Relaxed crystal structures

Li2MgO2 (P63/mmc), relaxed in r2SCAN+rVV10:
{"group": "P6_3/mmc", "cell": {"a": 3.364, "c": 9.503}, "sites": [["O", "2a", 0, 0, 0], ["Mg", "2b", 0, 0, 0.25], ["O", "2c", "1/3", "2/3", 0.25], ["Li", "4f", "1/3", "2/3", 0.0561]]}

Li2ZnO2 (P63/mmc), relaxed in r2SCAN+rVV10:
{"group": "P6_3/mmc", "cell": {"a": 3.317, "c": 9.931}, "sites": [["O", "2a", 0, 0, 0], ["Zn", "2b", 0, 0, 0.25], ["O", "2c", "1/3", "2/3", 0.25], ["Li", "4f", "1/3", "2/3", 0.0596]]}

NaMgH3 (P63/mmc), relaxed in r2SCAN+rVV10:
{"group": "P6_3/mmc", "cell": {"a": 3.448, "c": 12.059}, "sites": [["Na", "2a", 0, 0, 0], ["H", "2b", 0, 0, 0.25], ["Mg", "2c", "1/3", "2/3", 0.25], ["H", "4f", "1/3", "2/3", 0.0976]]}

LiCaH3 (P63/mmc), relaxed in r2SCAN+rVV10:
{"group": "P6_3/mmc", "cell": {"a": 3.723, "c": 10.206}, "sites": [["Ca", "2a", 0, 0, 0], ["H", "2b", 0, 0, 0.25], ["Li", "2c", "1/3", "2/3", 0.25], ["H", "4f", "1/3", "2/3", 0.0722]]}

Li2CaOS (P63/mmc), relaxed in r2SCAN+rVV10:
{"group": "P6_3/mmc", "cell": {"a": 3.961, "c": 11.345}, "sites": [["S", "2a", 0, 0, 0], ["Ca", "2b", 0, 0, 0.25], ["O", "2c", "1/3", "2/3", 0.25], ["Li", "4f", "1/3", "2/3", 0.0794]]}

Li2CaO2 (P63/mmc), relaxed in r2SCAN+rVV10:
{"group": "P6_3/mmc", "cell": {"a": 3.767, "c": 9.68}, "sites": [["O", "2a", 0, 0, 0], ["Ca", "2b", 0, 0, 0.25], ["O", "2c", "1/3", "2/3", 0.25], ["Li", "4f", "1/3", "2/3", 0.0563]]}

NaLi2SF (P63/mmc), relaxed in r2SCAN+rVV10:
{"group": "P6_3/mmc", "cell": {"a": 3.979, "c": 11.006}, "sites": [["S", "2a", 0, 0, 0], ["Na", "2b", 0, 0, 0.25], ["F", "2c", "1/3", "2/3", 0.25], ["Li", "4f", "1/3", "2/3", 0.0774]]}

NaLi2SF (I4/mcm), relaxed in r2SCAN+rVV10:
{"group": "I4/mcm", "cell": {"a": 5.621, "c": 8.482}, "sites": [["F", "4c", 0, 0, 0], ["Na", "4a", 0, 0, 0.25], ["S", "4b", 0, 0.5, 0.25], ["Li", "8h", 0.1847, 0.6847, 0]]}

NaLi2SF (P3m1), relaxed in r2SCAN+rVV10:
{"group": "P3m1", "cell": {"a": 4.05, "c": 5.112}, "sites": [["Na", "1a", 0, 0, 0], ["S", "1b", "1/3", "2/3", 0.2474], ["F", "1c", "2/3", "1/3", 0.7418], ["Li", "1c", "2/3", "1/3", 0.3785], ["Li", "1b", "1/3", "2/3", 0.707]]}
